Relaxed crystal structures

BeZnSi2As4 (Pc), relaxed in r2SCAN:
{"group": "Pc", "cell": {"a": 6.645, "b": 7.738, "c": 6.644, "beta": 108.78}, "sites": [["Zn", "2a", 0, 0.1299, 0.5], ["Be", "2a", 0.4955, 0.3789, 0.4947], ["Si", "2a", 0.4989, 0.1289, -0.0048], ["Si", "2a", -0.0046, 0.3789, -0.003], ["As", "2a", 0.8712, 0.1302, 0.1174], ["As", "2a", 0.385, 0.1316, 0.6179], ["As", "2a", 0.8574, 0.3808, 0.6231], ["As", "2a", 0.3746, 0.3821, 0.1266]]}

BeZn2Si3As6 (I-42d), relaxed in r2SCAN:
{"group": "I-42d", "cell": {"a": 5.511, "c": 32.579}, "sites": [["Be", "4a", 0, 0, 0], ["Zn", "8c", 0, 0, 0.3316], ["Si", "4b", 0, 0, 0.5], ["Si", "8c", 0, 0, 0.167], ["As", "8d", 0.2441, 0.25, 0.125], ["As", "16e", 0.7624, 0.2517, 0.0396]]}

BeZn2Si3As6 (Fdd2), relaxed in r2SCAN:
{"group": "Fdd2", "cell": {"a": 23.386, "b": 7.795, "c": 10.846}, "sites": [["Be", "8a", 0, 0, 0], ["Zn", "16b", 0.0806, 0.752, 0.2507], ["Si", "8a", 0, 0, 0.5014], ["Si", "16b", 0.0847, 0.2494, 0.2497], ["As", "16b", 0.08, 0.0054, 0.1189], ["As", "16b", 0.0824, 0.4954, 0.1247], ["As", "16b", 0.9959, 0.245, 0.8821]]}

BeZn2Si3As6 (C2), relaxed in r2SCAN:
{"group": "C2", "cell": {"a": 12.165, "b": 5.511, "c": 15.463, "beta": 107.65}, "sites": [["Be", "4c", 0.8318, 0, 0.2076], ["Zn", "4c", 0.1651, -0.0021, 0.5422], ["Zn", "4c", 0.5026, 0.0016, 0.8748], ["Si", "4c", 0.1691, -0.0005, 0.0429], ["Si", "4c", 0.496, 0.0012, 0.3705], ["Si", "4c", 0.8349, -0.0011, 0.7114], ["As", "4c", 0.9935, 0.2337, 0.2499], ["As", "4c", 0.3381, 0.248, 0.5887], ["As", "4c", 0.6715, 0.2675, 0.9147], ["As", "4c", 0.8304, 0.7526, 0.3253], ["As", "4c", 0.6739, 0.2443, 0.1675], ["As", "2a", 0, 0.2357, 0], ["As", "2b", 0, 0.2714, 0.5]]}

BeZn2Si3As6 (Pna21), relaxed in r2SCAN:
{"group": "Pna2_1", "cell": {"a": 19.983, "b": 7.767, "c": 6.376}, "sites": [["Zn", "4a", 0.0276, 0.6292, 0], ["Be", "4a", 0.3626, 0.6218, -0.0017], ["Zn", "4a", 0.6985, 0.6219, 0.0003], ["Si", "4a", 0.0269, 0.1233, -0.0019], ["Si", "4a", 0.3594, 0.1266, -0.0013], ["Si", "4a", 0.6915, 0.1286, -0.0032], ["As", "4a", 0.0317, 0.1179, 0.3717], ["As", "4a", 0.3582, 0.1227, 0.3693], ["As", "4a", 0.6866, 0.1332, 0.3703], ["As", "4a", 0.0294, 0.6303, 0.3819], ["As", "4a", 0.363, 0.626, 0.3572], ["As", "4a", 0.6955, 0.619, 0.3845]]}
